Relaxed structures: I41/amd Sn(110) on Pm-3m LaZn(110)

6 cells of Sn(110) on 4 of LaZn(110), with [001] along [1-11]; the film is strained by +2.8% and −2.5% in the plane and +0.2% along its normal. The learned potential PET-MAD placed the film on the substrate, for up to three pairs of terminations. DFT then relaxed up to 6 Å on each side of the interface, with the rest of the substrate held and the rest of the film rigid, and the same atoms of each slab alone.

The interface (La20Sn36Zn20), relaxed in r2SCAN+rVV10:
76
Lattice="3.7364 5.2841 0 -11.2092 5.2841 0 0 0 38.4" pbc="T T F"
La -7.474 5.269 7.629
La -3.737 5.269 7.629
La -0.001 5.269 7.629
La -7.474 10.553 7.629
Zn -1.864 2.626 7.76
Zn -9.337 7.91 7.76
Zn -5.6 7.91 7.76
Zn -1.864 7.91 7.76
Zn -9.336 5.289 10.138
Zn -5.599 5.289 10.138
Zn -1.863 5.289 10.138
Zn 1.873 5.289 10.138
La -3.735 2.642 10.311
La 0.002 2.642 10.311
La -7.471 7.926 10.311
La -3.735 7.926 10.311
La 0 0 12.864
Zn -5.605 2.642 12.864
Zn -1.868 2.642 12.864
Zn 1.868 2.642 12.864
La -7.473 5.284 12.864
La -3.736 5.284 12.864
La 0 5.284 12.864
Zn -5.605 7.926 12.864
La -0.114 2.694 15.414
Zn -2.015 5.357 15.368
La -3.757 2.548 15.528
Zn -5.569 5.277 15.46
La -7.234 8.026 15.483
Zn 1.979 5.174 15.6
La -3.808 8.061 15.572
Zn -9.319 5.538 15.793
Zn -9.214 7.945 17.702
La -0.175 4.795 17.88
La -3.73 5.345 18.016
Zn -5.356 2.583 18.189
Zn -5.8 8.19 18.324
Zn -2.718 2.436 18.435
La -7.393 5.32 18.448
La -0.24 0.469 18.47
Sn -8.254 8.099 20.22
Sn -3.678 7.503 20.277
Sn -1.235 3.461 20.586
Sn -5.252 4.18 20.711
Sn 0.828 5.864 20.713
Sn -9.625 4.697 20.794
Sn -7.16 5.952 22.183
Sn -0.289 1.276 22.328
Sn -2.744 5.142 22.445
Sn -4.464 2.122 22.642
Sn 1.706 3.789 22.824
Sn -5.109 8.089 22.854
Sn -2.196 2.096 24.612
Sn -4.84 5.483 24.646
Sn -9.109 6.4 24.565
Sn -0.535 4.601 24.68
Sn -2.775 8.332 24.652
Sn -7.153 9.226 24.68
Sn 0.873 2.958 26.746
Sn -3.486 3.838 26.746
Sn -7.845 4.719 26.746
Sn 2.741 5.6 26.746
Sn -1.618 6.481 26.746
Sn -5.977 7.361 26.746
Sn -1.313 3.387 28.837
Sn -5.672 4.268 28.837
Sn -10.031 5.148 28.837
Sn 0.556 6.029 28.837
Sn -3.804 6.91 28.837
Sn -8.163 7.79 28.837
Sn -0.042 1.643 30.874
Sn -4.401 2.524 30.874
Sn 1.826 4.285 30.874
Sn -2.533 5.166 30.874
Sn -6.892 6.047 30.874
Sn -5.024 8.689 30.874

The strained slab of I41/amd Sn(110) alone (Sn36), relaxed in r2SCAN+rVV10:
36
Lattice="3.7364 5.2841 0 -11.2092 5.2841 0 0 0 24" pbc="T T F"
Sn -0.792 3.525 6.828
Sn -5.149 4.407 6.829
Sn -9.51 5.287 6.829
Sn 1.077 6.167 6.829
Sn -3.282 7.048 6.828
Sn -7.641 7.929 6.829
Sn -0.183 1.252 8.753
Sn 1.685 3.894 8.752
Sn -2.671 4.777 8.753
Sn -7.032 5.657 8.752
Sn -0.803 7.419 8.752
Sn -5.163 8.299 8.752
Sn -2.12 2.179 10.921
Sn -6.478 3.061 10.921
Sn -0.251 4.821 10.921
Sn -4.61 5.703 10.921
Sn -8.967 6.585 10.921
Sn -7.099 9.227 10.921
Sn 0.653 2.808 13.01
Sn -3.706 3.689 13.01
Sn -8.065 4.569 13.01
Sn 2.521 5.45 13.01
Sn -1.838 6.331 13.01
Sn -6.197 7.211 13.01
Sn -1.532 3.237 15.101
Sn -5.892 4.118 15.101
Sn -10.251 4.998 15.101
Sn 0.336 5.879 15.101
Sn -4.023 6.76 15.101
Sn -8.382 7.641 15.101
Sn -0.262 1.494 17.139
Sn -4.621 2.374 17.139
Sn 1.606 4.136 17.139
Sn -2.753 5.016 17.139
Sn -7.112 5.897 17.139
Sn -5.244 8.539 17.139
